Relaxed structures from a DFT study of these cases:
- an O vacancy with added H near the interface of amorphous HfO2 on amorphous InGa3Zn2O8
- an O vacancy near the interface of amorphous HfO2 on amorphous InGa3Zn2O8

They can include metastable forms and reference structures, such as a clean host or a free molecule. Learned potentials proposed many of the starting structures, and made any amorphous part.

A periodic cell (Ga30HHf40In10O159Zn20, charge +1), relaxed in r2SCAN:
260
Lattice="11 0 0 0 11 0 0 0 25.96" pbc="T T T"
Ga 0.822 4.875 0.152
O 0.595 1.346 0.381
Ga 1.783 9.357 0.532
O 4.481 5.762 0.701
O 4.262 10.996 0.668
O 0.524 8.037 0.801
O 10.213 5.836 0.942
O 3.429 8.472 0.911
Zn 4.722 1.899 0.975
In 9.702 2.457 1.107
O 7.646 10.001 1.305
O 1.78 5.52 1.644
Zn 7.243 0.878 1.715
O 7.141 5.853 1.668
Zn 7.033 7.989 1.769
In 9.74 9.841 1.812
O 0.998 10.355 1.918
Zn 5.673 4.572 2.006
Ga 1.363 1.275 2.126
O 6.176 2.62 2.149
Ga 4.472 9.783 2.114
O 3.106 2.032 2.176
Ga 0.461 6.769 2.257
O 8.981 7.81 2.281
O 0.518 3.01 2.412
In 3.442 6.791 2.412
O 9.309 0.868 2.485
Ga 8.833 5.604 2.497
O 8.868 3.715 2.631
Zn 2.516 3.852 2.618
O 5.236 8.083 2.856
O 5.736 0.062 3.008
O 1.663 7.831 3.169
O 4.185 4.872 3.271
O 3.289 10.186 3.479
O 10.499 5.832 3.555
Zn 4.053 1.049 3.689
Zn 7.443 2.894 3.662
Ga 1.449 9.637 3.708
Ga 0.053 4.08 3.885
O 10.293 9.627 3.971
O 1.112 0.731 4.055
O 8.056 6.077 4.236
In 9.04 7.932 4.431
In 10.037 0.815 4.516
O 1.795 4.383 4.481
Ga 6.713 10.628 4.484
Ga 5.483 7.795 4.726
O 7.089 8.866 4.701
O 3.555 6.938 4.764
O 7.969 0.993 4.93
Ga 3.424 5.064 4.99
O 10.238 3.034 5.16
O 6.546 3.584 5.185
O 3.677 1.933 5.298
Ga 7.276 5.184 5.597
O 1.619 9.298 5.6
O 5.902 6.373 5.822
O 5.855 0.208 6.009
In 1.938 1.028 5.97
Ga 2.787 7.997 6.066
Zn 4.917 3.001 6.279
O 9.698 7.856 6.401
O 4.587 8.627 6.37
O 10.729 0.236 6.532
Zn 10.975 9.257 6.641
Ga 7.399 1.149 6.748
O 3.68 4.58 6.738
Ga 10.56 3.277 6.95
Ga 4.727 10.318 7.109
O 1.156 2.404 7.298
O 8.199 5.202 7.267
O 3.013 10.898 7.413
Zn 5.435 7.081 7.503
O 9.095 2.259 7.567
O 6.282 2.384 7.577
Zn 1.999 5.131 7.624
O 2.238 7.154 7.607
Ga 8.838 6.92 7.703
O 8.217 10.764 7.797
O 0.109 4.716 8.012
Ga 9.875 0.554 8.184
O 7.229 7.761 8.165
O 0.366 9.693 8.628
In 7.734 3.576 8.666
O 5.673 10.429 8.665
Ga 7.334 9.482 8.874
Ga 2.163 10.181 8.893
Zn 1.854 2.47 9.005
O 4.66 6.487 9.13
Zn 5.465 1.463 9.188
O 3.854 2.786 9.173
O 9.996 6.967 9.162
Ga 2.804 7.245 9.44
Ga 4.28 4.549 9.61
O 3.449 9.031 9.564
Ga 10.446 5.268 9.725
O 2.478 5.36 9.706
O 6.169 4.478 9.921
O 1.994 0.613 9.981
O 9.929 0.919 10.015
O 7.191 1.967 10.027
Ga 10.665 8.584 10
O 8.899 9.276 10.137
O 9.163 4.01 10.17
In 6.472 6.636 10.355
O 6.421 8.88 10.525
O 1.285 7.761 10.566
Ga 4.794 9.848 10.685
O 1.363 2.986 10.79
H 8.13 6.511 10.781
O 4.872 0.673 10.871
Ga 8.353 0.98 11.01
Zn 0.496 0.421 11.132
In 3.289 1.889 11.249
Zn 7.004 3.392 11.486
O 3.782 4.055 11.548
Ga 1.931 4.691 11.523
O 0.095 5.211 11.479
Ga 7.928 9.031 11.704
O 5.105 6.69 11.933
O 0.082 9.595 11.865
In 10.201 3.195 11.968
O 7.703 10.775 12.259
O 4.495 9.335 12.409
O 8.295 2.199 12.45
Ga 1.145 8.033 12.459
Ga 4.799 5.099 12.652
O 10.944 1.35 12.767
O 2.158 6.323 12.819
O 2.778 0.898 12.985
O 6.296 4.139 13.056
O 7.67 7.977 13.117
Zn 5.727 8.079 13.213
O 1.435 3.763 13.281
O 10.606 7.362 13.337
Zn 10.41 10.45 13.469
Zn 3.457 10.191 13.668
O 9.797 4.186 13.799
Hf 0.292 5.531 13.835
Hf 7.387 0.877 14.123
Hf 1.514 1.952 14.092
O 2.081 8.618 14.057
O 4.29 5.224 14.445
Zn 8.96 7.441 14.495
O 5.684 2.045 14.738
Hf 3.183 6.953 14.721
O 8.934 10.735 14.704
O 4.945 7.949 14.966
O 0.573 10.888 15.043
Hf 5.782 4.032 15.1
O 8.425 2.187 15.338
O 6.144 10.629 15.251
O 1.658 5.687 15.357
O 2.966 2.39 15.507
O 7.359 5.109 15.614
O 10.091 5.975 15.577
O 3.332 10.526 15.558
O 0.309 2.306 15.702
Hf 9.176 4.121 15.815
Hf 9.928 0.895 16.101
Hf 4.565 0.991 16.136
O 7.983 8.007 16.054
Hf 1.55 9.495 16.164
Hf 6.167 8.889 16.439
O 2.699 7.699 16.599
O 10.997 8.132 16.679
Hf 1.804 3.022 17.145
O 5.413 3.975 17.065
O 10.957 4.167 17.075
Hf 0.697 6.239 17.084
O 5.497 7.2 17.548
O 10.14 10.412 17.466
O 5.928 1.221 17.61
O 8.444 4.282 17.713
Hf 9.138 8.525 17.71
Hf 6.845 5.624 17.83
O 3.481 1.907 17.893
O 9.494 1.853 17.874
O 4.936 9.731 17.931
O 7.492 9.716 17.902
O 2.132 10.129 17.896
O 2.189 4.852 18.005
Hf 3.684 8.093 18.441
O 1.019 1.8 18.521
O 8.248 6.876 18.631
Hf 5.258 2.853 18.82
Hf 10.045 3.667 18.91
O 10.749 5.796 18.905
O 1.651 7.533 18.971
Hf 10.054 0.43 19.243
Hf 6.395 10.959 19.223
Hf 2.656 0.53 19.321
O 6.086 4.769 19.453
O 10.131 8.483 19.518
O 3.833 6.468 19.666
O 6.901 2.106 19.796
Hf 1.77 5.641 19.92
O 4.608 0.955 19.991
O 3.237 9.439 20.085
O 8.345 10.83 20.113
O 0.76 10.818 20.172
O 0.72 3.919 20.315
O 8.841 4.556 20.259
O 9.852 2.098 20.444
O 4.159 3.469 20.433
Hf 9.454 6.535 20.433
Hf 0.959 8.801 20.502
O 6.118 9.778 20.93
O 2.337 1.634 21.123
Hf 4.719 5.346 21.193
Hf 7.579 3.292 21.275
O 0.392 6.824 21.256
O 8.035 7.718 21.29
Hf 0.532 2.312 21.537
O 2.638 5.624 21.745
Hf 8.086 9.658 21.803
Hf 4.348 9.076 21.863
O 10.247 9.502 21.922
Hf 4.181 2.036 22.005
O 6.615 4.929 21.993
O 5.271 7.212 22.003
O 2.256 8.472 22.15
O 6.197 2.171 22.498
O 9.123 5.75 22.456
O 4.2 10.993 22.521
O 8.678 2.836 22.917
O 4.211 3.996 22.9
Hf 7.22 6.71 22.927
O 0.45 3.499 23.128
Hf 1.599 6.795 23.073
O 0.408 0.954 23.225
O 7.168 8.739 23.471
O 8.648 10.786 23.493
Hf 10.637 10.173 23.737
Hf 9.626 4.402 23.854
O 3.14 1.739 24.024
O 0.284 8.223 23.96
O 4.249 8.951 24.007
Hf 7.077 2.229 24.4
O 5.758 5.989 24.437
O 3.065 6.383 24.4
O 0.271 5.813 24.5
Hf 3.897 10.886 24.559
O 6.044 0.34 24.686
Hf 1.235 2.194 24.669
O 8.438 6.617 24.712
Hf 4.103 4.504 24.784
O 1.895 10.31 24.945
O 7.995 3.962 25.033
Hf 7.464 9.98 25.14
Hf 4.613 7.479 25.332
O 5.392 3.031 25.413
Hf 10.149 7.381 25.396
O 10.631 3.508 25.523
O 2.294 3.839 25.472
O 9.576 9.44 25.514
Zn 7.166 5.521 25.767
O 8.18 1.329 25.892
O 6.27 8.399 25.943

A periodic cell (Ga30HHf40In10O159Zn20, net moment 1 μB), relaxed in r2SCAN:
260
Lattice="11 0 0 0 11 0 0 0 25.96" pbc="T T T"
Ga 0.857 4.837 0.194
O 0.624 1.323 0.368
Ga 1.81 9.343 0.543
O 4.512 5.727 0.714
O 4.276 10.978 0.65
O 0.549 8.023 0.797
O 10.263 5.819 0.948
O 3.45 8.447 0.899
Zn 4.763 1.878 0.982
In 9.725 2.426 1.083
O 7.682 9.956 1.314
Zn 7.274 0.845 1.716
O 1.826 5.494 1.678
O 7.172 5.853 1.701
Zn 7.075 7.96 1.779
In 9.775 9.809 1.824
O 1.027 10.348 1.924
Ga 1.394 1.28 2.122
O 6.218 2.603 2.127
Zn 5.715 4.557 2.087
Ga 4.494 9.761 2.086
O 3.149 2.013 2.167
Ga 0.503 6.764 2.267
O 9.034 7.778 2.312
O 0.581 3.022 2.373
O 9.328 0.851 2.464
O 8.885 3.708 2.542
Ga 8.892 5.592 2.513
In 3.462 6.752 2.451
Zn 2.625 3.825 2.693
O 5.226 8.062 2.842
O 5.757 0.042 2.983
O 1.704 7.844 3.152
O 4.236 4.884 3.364
O 3.333 10.149 3.469
Zn 7.557 2.829 3.621
O 10.584 5.786 3.557
Zn 4.044 0.996 3.694
Ga 1.494 9.65 3.727
Ga 0.158 4.056 3.881
O 10.308 9.624 3.982
O 1.169 0.744 4.053
O 8.166 6.04 4.266
In 10.08 0.781 4.499
In 9.054 7.936 4.478
Ga 6.735 10.631 4.467
O 1.893 4.246 4.562
Ga 5.44 7.863 4.697
O 7.094 8.864 4.683
O 8.01 0.958 4.932
O 3.463 6.878 4.867
O 10.218 2.955 5.022
O 6.597 3.536 5.085
Ga 3.464 5.027 5.155
O 3.691 1.953 5.262
Ga 7.21 5.169 5.522
O 1.616 9.311 5.596
O 5.89 6.415 5.703
O 5.88 0.196 6.002
In 1.907 1.231 6.011
Ga 2.744 8.002 6.114
Zn 5.065 2.887 6.16
O 4.562 8.665 6.341
O 9.703 7.895 6.465
O 10.809 0.312 6.554
Zn 0 9.305 6.666
Ga 7.457 1.082 6.765
Ga 10.434 3.366 6.793
O 4.076 4.516 6.844
Ga 4.732 10.348 7.124
O 7.935 5.165 7.249
O 1.061 2.659 7.303
O 10.536 5.125 7.28
O 3.034 0.013 7.41
Zn 5.631 7.208 7.39
O 6.302 2.294 7.572
O 9.084 2.282 7.578
Ga 9.152 6.555 7.592
O 2.017 7.406 7.704
O 8.305 10.72 7.809
Ga 9.932 0.594 8.214
Zn 0.965 5.815 8.237
O 7.376 7.577 8.296
In 7.682 3.589 8.647
O 0.364 9.81 8.672
O 5.756 10.32 8.651
Ga 4.196 4.656 8.77
Ga 7.443 9.379 8.841
O 4.534 6.646 8.882
Ga 2.176 10.337 8.898
Zn 1.75 2.655 9.021
Zn 5.423 1.54 9.164
O 3.761 2.866 9.16
O 10.168 6.87 9.226
Ga 2.831 7.379 9.437
O 6.028 4.625 9.612
O 2.367 5.452 9.601
O 3.427 9.164 9.595
O 1.926 0.78 9.972
Ga 10.733 8.661 10.025
O 9.873 0.958 10.06
O 7.125 2.076 10.091
In 6.319 6.652 10.137
O 8.934 9.208 10.175
O 8.876 4.118 10.433
O 6.458 8.792 10.519
O 1.331 7.814 10.61
Ga 4.861 9.876 10.64
Ga 9.538 5.83 10.654
O 4.817 0.696 10.762
O 1.124 3.155 10.77
Ga 8.283 1.019 11.018
Zn 0.473 0.454 11.149
H 8.186 6.585 11.109
In 3.299 1.994 11.207
Ga 1.843 4.817 11.414
Zn 7.184 3.508 11.52
O 3.538 4.024 11.702
O 10.955 5.346 11.699
Ga 7.918 9.052 11.727
O 5.148 6.66 11.849
O 0.097 9.616 11.867
In 10.275 3.161 12.044
O 7.602 10.787 12.232
O 4.583 9.377 12.384
O 8.34 2.156 12.516
Ga 4.739 5.056 12.523
Ga 1.16 8.06 12.495
O 10.986 1.308 12.834
O 2.122 6.333 12.819
O 2.824 0.945 12.943
O 6.259 4.151 12.993
O 7.681 7.972 13.124
Zn 5.727 8.031 13.174
O 1.283 3.741 13.344
O 10.62 7.435 13.419
Zn 10.418 10.427 13.486
Zn 3.511 10.232 13.624
O 9.709 4.23 13.825
Hf 0.262 5.542 13.883
O 2.144 8.642 14.045
Hf 7.408 0.894 14.122
Hf 1.573 1.956 14.108
O 4.302 5.267 14.367
Zn 8.977 7.505 14.523
O 5.723 2.067 14.727
Hf 3.196 6.952 14.711
O 8.926 10.72 14.699
O 4.963 7.956 14.945
Hf 5.743 4.061 15.06
O 0.547 10.812 15.066
O 6.143 10.645 15.268
O 8.47 2.176 15.358
O 1.674 5.706 15.372
O 3.034 2.462 15.504
O 3.332 10.586 15.524
O 7.326 5.115 15.61
O 10.081 5.99 15.627
O 0.407 2.207 15.763
Hf 9.137 4.135 15.822
Hf 9.945 0.869 16.109
Hf 4.595 1.018 16.125
O 7.981 8.013 16.069
Hf 1.594 9.481 16.154
Hf 6.163 8.898 16.435
O 2.739 7.703 16.598
O 0.02 8.14 16.701
O 5.404 3.955 17.038
O 10.957 4.141 17.052
Hf 0.697 6.234 17.093
Hf 1.826 3.009 17.159
O 5.495 7.196 17.541
O 10.099 10.404 17.497
O 5.946 1.211 17.617
O 8.429 4.27 17.722
Hf 9.141 8.513 17.727
Hf 6.837 5.622 17.823
O 9.52 1.846 17.885
O 3.494 1.889 17.893
O 4.936 9.721 17.935
O 7.482 9.692 17.924
O 2.141 10.138 17.888
O 2.188 4.844 18.012
Hf 3.696 8.081 18.447
O 1.039 1.808 18.567
O 8.245 6.859 18.634
Hf 5.273 2.845 18.816
Hf 10.055 3.657 18.902
O 10.751 5.777 18.901
O 1.659 7.52 18.97
Hf 6.403 10.946 19.235
Hf 10.064 0.429 19.259
Hf 2.666 0.519 19.328
O 6.068 4.769 19.435
O 10.139 8.453 19.53
O 3.842 6.462 19.681
O 6.915 2.096 19.796
Hf 1.781 5.63 19.927
O 4.622 0.94 19.994
O 3.243 9.425 20.089
O 8.358 10.817 20.126
O 0.77 10.797 20.175
O 0.721 3.916 20.32
O 8.843 4.539 20.251
O 4.173 3.447 20.434
Hf 9.464 6.511 20.437
O 9.845 2.097 20.464
Hf 0.968 8.78 20.513
O 6.135 9.753 20.942
O 2.35 1.622 21.135
Hf 4.739 5.322 21.196
Hf 7.62 3.255 21.286
O 0.41 6.799 21.256
O 8.044 7.687 21.293
Hf 0.544 2.308 21.54
O 2.653 5.591 21.748
Hf 8.106 9.627 21.81
Hf 4.36 9.045 21.868
O 10.27 9.474 21.925
Hf 4.2 2.014 22.009
O 6.641 4.896 21.983
O 5.296 7.182 22.014
O 2.276 8.438 22.151
O 9.148 5.722 22.449
O 6.222 2.137 22.492
O 4.207 10.963 22.512
O 8.698 2.823 22.941
O 4.24 3.976 22.903
Hf 7.245 6.672 22.938
O 0.465 3.49 23.128
Hf 1.622 6.758 23.083
O 0.421 0.936 23.223
O 7.226 8.694 23.491
O 8.672 10.761 23.486
Hf 10.662 10.149 23.742
Hf 9.636 4.4 23.887
O 3.159 1.714 24.014
O 0.304 8.192 23.952
O 4.281 8.921 24.007
Hf 7.097 2.189 24.399
O 3.102 6.361 24.396
O 0.309 5.786 24.517
O 5.797 5.958 24.452
Hf 3.911 10.858 24.553
O 6.059 0.3 24.667
Hf 1.258 2.181 24.662
O 8.489 6.518 24.716
Hf 4.137 4.477 24.796
O 1.909 10.276 24.936
O 8.02 3.909 25.073
Hf 7.493 9.962 25.151
O 5.414 2.989 25.389
Hf 10.182 7.353 25.399
Hf 4.638 7.451 25.35
O 10.663 3.489 25.52
O 2.322 3.819 25.47
O 9.599 9.405 25.505
Zn 7.185 5.468 25.807
O 8.199 1.253 25.868
O 6.296 8.377 25.95

A periodic cell (Ga30HHf40In10O159Zn20, charge +1), relaxed in r2SCAN:
260
Lattice="11 0 0 0 11 0 0 0 25.96" pbc="T T T"
O 6.289 8.379 0.007
Ga 0.865 4.839 0.197
O 0.627 1.33 0.379
Ga 1.813 9.351 0.549
O 4.513 5.73 0.732
O 4.274 10.98 0.663
O 0.536 8.045 0.815
O 3.45 8.447 0.913
Zn 4.76 1.882 0.98
O 10.27 5.825 0.954
In 9.732 2.428 1.085
O 7.689 9.955 1.326
Zn 7.273 0.846 1.71
O 1.83 5.499 1.687
O 7.177 5.856 1.704
Zn 7.077 7.961 1.79
In 9.785 9.809 1.821
O 1.04 10.359 1.936
Ga 1.403 1.288 2.127
O 6.208 2.612 2.137
Zn 5.702 4.57 2.072
Ga 4.496 9.759 2.092
O 3.156 2.022 2.182
Ga 0.506 6.77 2.269
O 9.04 7.779 2.322
O 0.591 3.028 2.389
O 9.337 0.852 2.465
O 8.892 3.711 2.545
Ga 8.897 5.596 2.511
In 3.466 6.76 2.462
Zn 2.632 3.835 2.709
O 5.229 8.065 2.87
O 5.765 0.045 2.983
O 1.705 7.845 3.167
O 4.241 4.894 3.387
O 3.341 10.151 3.482
Zn 7.543 2.861 3.608
O 10.586 5.794 3.564
Zn 4.05 0.996 3.695
Ga 1.501 9.652 3.732
Ga 0.169 4.068 3.888
O 10.32 9.632 3.985
O 1.173 0.751 4.066
O 8.166 6.045 4.269
In 10.084 0.796 4.488
In 9.081 7.93 4.477
Ga 6.75 10.613 4.452
O 1.9 4.262 4.584
Ga 5.457 7.855 4.725
O 7.114 8.852 4.685
O 8.016 0.944 4.925
O 3.476 6.899 4.88
O 10.229 2.968 5.03
O 6.619 3.539 5.104
Ga 3.464 5.054 5.176
O 3.687 1.934 5.275
Ga 7.217 5.183 5.529
O 1.644 9.333 5.606
O 5.891 6.412 5.74
O 5.887 0.168 5.987
In 1.906 1.211 6.019
Zn 5.047 2.914 6.131
Ga 2.773 8.026 6.131
O 9.765 7.873 6.442
O 4.593 8.653 6.382
O 10.804 0.304 6.54
Ga 7.446 1.07 6.74
Zn 0.019 9.306 6.665
Ga 10.438 3.401 6.797
O 4.082 4.53 6.861
Ga 4.743 10.342 7.124
O 1.027 2.611 7.315
O 10.535 5.14 7.324
O 7.93 5.186 7.263
O 3.052 0.016 7.421
O 6.272 2.276 7.529
O 9.068 2.298 7.546
Zn 5.677 7.168 7.462
Ga 9.134 6.605 7.617
O 2.097 7.436 7.736
O 8.307 10.74 7.796
Ga 9.932 0.626 8.176
O 7.444 7.642 8.213
Zn 0.923 5.927 8.293
In 7.622 3.567 8.576
O 0.413 9.806 8.652
O 5.753 10.407 8.667
Ga 4.213 4.662 8.806
Ga 7.46 9.399 8.84
Ga 2.208 10.323 8.912
Zn 1.737 2.674 9.016
O 4.646 6.608 8.984
Zn 5.368 1.502 9.096
O 3.743 2.859 9.148
O 10.207 6.915 9.226
Ga 2.941 7.388 9.458
O 2.378 5.476 9.582
O 3.497 9.199 9.622
O 6.019 4.496 9.663
O 1.952 0.781 9.969
O 9.951 0.972 10.01
O 7.175 1.96 9.993
Ga 10.774 8.67 10.006
O 8.975 9.253 10.146
O 9.024 4.071 10.27
In 6.591 6.53 10.294
O 6.497 8.82 10.48
O 1.399 7.844 10.595
Ga 9.351 6.009 10.712
Ga 4.935 9.945 10.654
O 4.896 0.817 10.848
O 1.105 3.178 10.759
H 8.293 3.982 10.903
Ga 8.399 1.015 10.999
Zn 0.512 0.446 11.161
In 3.248 2.024 11.21
Ga 1.786 4.872 11.36
Zn 6.484 2.902 11.514
O 3.478 4.061 11.669
O 10.86 5.379 11.672
Ga 7.952 9.047 11.691
O 5.185 6.67 11.846
O 0.106 9.609 11.845
In 10.303 3.177 12.097
O 7.722 10.793 12.228
O 8.269 2.232 12.422
O 4.7 9.466 12.404
Ga 4.662 5.099 12.514
Ga 1.175 8.058 12.475
O 10.935 1.288 12.823
O 2.097 6.311 12.786
O 2.768 0.914 12.904
O 6.071 3.991 12.92
O 7.714 7.95 13.078
Zn 5.755 8.036 13.173
O 1.222 3.705 13.358
O 10.644 7.47 13.441
Zn 10.41 10.385 13.481
Zn 3.525 10.232 13.614
O 9.677 4.248 13.821
Hf 0.243 5.554 13.871
O 2.18 8.645 14
Hf 7.421 0.85 14.135
Hf 1.559 1.918 14.126
O 4.296 5.293 14.363
Zn 8.977 7.515 14.521
O 5.734 2.03 14.734
Hf 3.196 6.971 14.719
O 8.935 10.678 14.719
O 4.97 7.965 14.933
O 0.561 10.816 15.037
Hf 5.693 4.027 15.056
O 8.49 2.148 15.33
O 6.163 10.628 15.268
O 1.66 5.724 15.354
O 3.038 2.458 15.482
O 3.328 10.584 15.512
O 7.29 5.068 15.56
O 10.061 5.984 15.617
O 0.415 2.185 15.784
Hf 9.115 4.125 15.806
Hf 9.95 0.853 16.115
Hf 4.597 1.001 16.135
O 7.971 7.989 16.069
Hf 1.588 9.485 16.16
Hf 6.161 8.884 16.442
O 2.743 7.723 16.59
O 0.016 8.134 16.691
O 5.371 3.936 17.026
O 10.944 4.136 17.038
Hf 0.677 6.221 17.082
Hf 1.827 3.008 17.159
O 5.48 7.191 17.535
O 10.115 10.393 17.501
O 5.949 1.207 17.621
O 8.411 4.27 17.704
Hf 9.138 8.504 17.727
Hf 6.825 5.62 17.814
O 9.511 1.837 17.882
O 3.49 1.879 17.884
O 4.931 9.724 17.928
O 7.485 9.688 17.922
O 2.133 10.15 17.881
O 2.174 4.848 18.002
Hf 3.687 8.084 18.452
O 1.038 1.823 18.575
O 8.23 6.854 18.633
Hf 5.267 2.839 18.817
Hf 10.046 3.654 18.894
O 10.738 5.775 18.893
O 1.652 7.525 18.967
Hf 6.4 10.942 19.236
Hf 10.052 0.425 19.265
Hf 2.659 0.522 19.334
O 6.052 4.772 19.418
O 10.127 8.446 19.53
O 3.833 6.464 19.679
O 6.91 2.096 19.802
Hf 1.771 5.634 19.924
O 4.617 0.94 19.993
O 3.237 9.43 20.087
O 8.349 10.813 20.131
O 8.83 4.535 20.238
O 0.762 10.796 20.172
O 0.708 3.921 20.319
O 4.169 3.444 20.434
Hf 9.454 6.504 20.435
O 9.839 2.098 20.463
Hf 0.958 8.779 20.514
O 6.127 9.748 20.941
O 2.345 1.622 21.14
Hf 4.731 5.322 21.192
Hf 7.622 3.249 21.293
O 0.402 6.797 21.255
O 8.04 7.684 21.298
Hf 0.54 2.313 21.539
O 2.647 5.59 21.745
Hf 8.095 9.624 21.814
Hf 4.354 9.043 21.871
O 10.261 9.474 21.925
Hf 4.199 2.014 22.011
O 6.635 4.894 21.975
O 5.288 7.179 22.018
O 2.273 8.436 22.148
O 9.139 5.71 22.447
O 6.22 2.138 22.501
O 4.208 10.963 22.518
O 8.7 2.816 22.948
O 4.236 3.976 22.903
Hf 7.238 6.667 22.938
O 0.468 3.49 23.132
Hf 1.622 6.757 23.082
O 0.418 0.938 23.228
O 7.213 8.69 23.497
O 8.663 10.758 23.492
Hf 10.655 10.151 23.74
Hf 9.639 4.398 23.887
O 3.162 1.716 24.02
O 0.307 8.197 23.956
O 4.277 8.921 24.014
Hf 7.1 2.191 24.405
O 3.099 6.359 24.403
O 0.311 5.789 24.521
O 5.794 5.957 24.461
Hf 3.915 10.86 24.557
O 6.061 0.301 24.684
Hf 1.26 2.18 24.664
O 8.491 6.53 24.717
Hf 4.136 4.475 24.793
O 1.915 10.285 24.947
O 8.019 3.915 25.072
Hf 7.49 9.953 25.156
O 5.415 2.993 25.399
Hf 10.185 7.354 25.399
Hf 4.634 7.451 25.354
O 10.667 3.493 25.526
O 2.326 3.818 25.479
O 9.597 9.409 25.51
Zn 7.192 5.476 25.808
O 8.2 1.264 25.885
